Relaxed crystal structures

La8Si5ON14 (P-1), relaxed in r2SCAN:
{"group": "P-1", "cell": {"a": 5.748, "b": 11.394, "c": 13.475, "alpha": 67.71, "beta": 90, "gamma": 89.14}, "sites": [["La", "2i", 0.1822, 0.3947, 0.4152], ["La", "2i", 0.2384, 0.0819, 0.1562], ["La", "2i", 0.2439, 0.5016, 0.0962], ["La", "2i", 0.2539, 0.8863, 0.5151], ["La", "2i", 0.2596, 0.7118, 0.7993], ["La", "2i", 0.2614, 0.082, 0.6712], ["La", "2i", 0.2961, 0.8147, 0.0403], ["La", "2i", 0.302, 0.4012, 0.7219], ["Si", "2i", 0.168, 0.0937, 0.8932], ["Si", "2i", 0.1921, 0.7213, 0.2941], ["Si", "2i", 0.2329, 0.1642, 0.3489], ["Si", "2i", 0.2342, 0.3352, 0.967], ["Si", "2i", 0.3104, 0.6275, 0.4796], ["O", "2i", 0.2358, 0.3192, 0.2679], ["N", "1a", 0, 0, 0], ["N", "1h", 0.5, 0.5, 0.5], ["N", "2i", 0.0046, 0.0938, 0.312], ["N", "2i", 0.0132, 0.6992, 0.9551], ["N", "2i", 0.0346, 0.852, 0.2124], ["N", "2i", 0.0439, 0.622, 0.4104], ["N", "2i", 0.1926, 0.1538, 0.4787], ["N", "2i", 0.2186, 0.4828, 0.8645], ["N", "2i", 0.2599, 0.6454, 0.5983], ["N", "2i", 0.2794, 0.2181, 0.9162], ["N", "2i", 0.2865, 0.623, 0.2293], ["N", "2i", 0.3845, 0.0026, 0.8695], ["N", "2i", 0.412, 0.7583, 0.3701], ["N", "2i", 0.4765, 0.3239, 0.0471], ["N", "2i", 0.4879, 0.0904, 0.3371]]}

ZnAlON (Pca21), relaxed in r2SCAN:
{"group": "Pca2_1", "cell": {"a": 5.477, "b": 6.311, "c": 5.097}, "sites": [["Al", "4a", 0.0864, 0.1173, 0], ["Zn", "4a", 0.0759, 0.6397, -0.0008], ["N", "4a", 0.0964, 0.1099, 0.3671], ["O", "4a", 0.0664, 0.6388, 0.4011]]}

ZnGaON (Pmc21), relaxed in r2SCAN:
{"group": "Pmc2_1", "cell": {"a": 3.203, "b": 5.592, "c": 5.2}, "sites": [["Zn", "2a", 0, 0.1533, 0], ["Ga", "2b", 0.5, 0.329, 0.4867], ["O", "2b", 0.5, 0.3481, 0.8582], ["N", "2a", 0, 0.182, 0.3791]]}

ZnAlON (P3m1), relaxed in r2SCAN:
{"group": "P3m1", "cell": {"a": 3.135, "c": 5.15}, "sites": [["Zn", "1a", 0, 0, 0], ["Al", "1b", "1/3", "2/3", 0.4836], ["O", "1b", "1/3", "2/3", 0.8357], ["N", "1a", 0, 0, 0.3819]]}
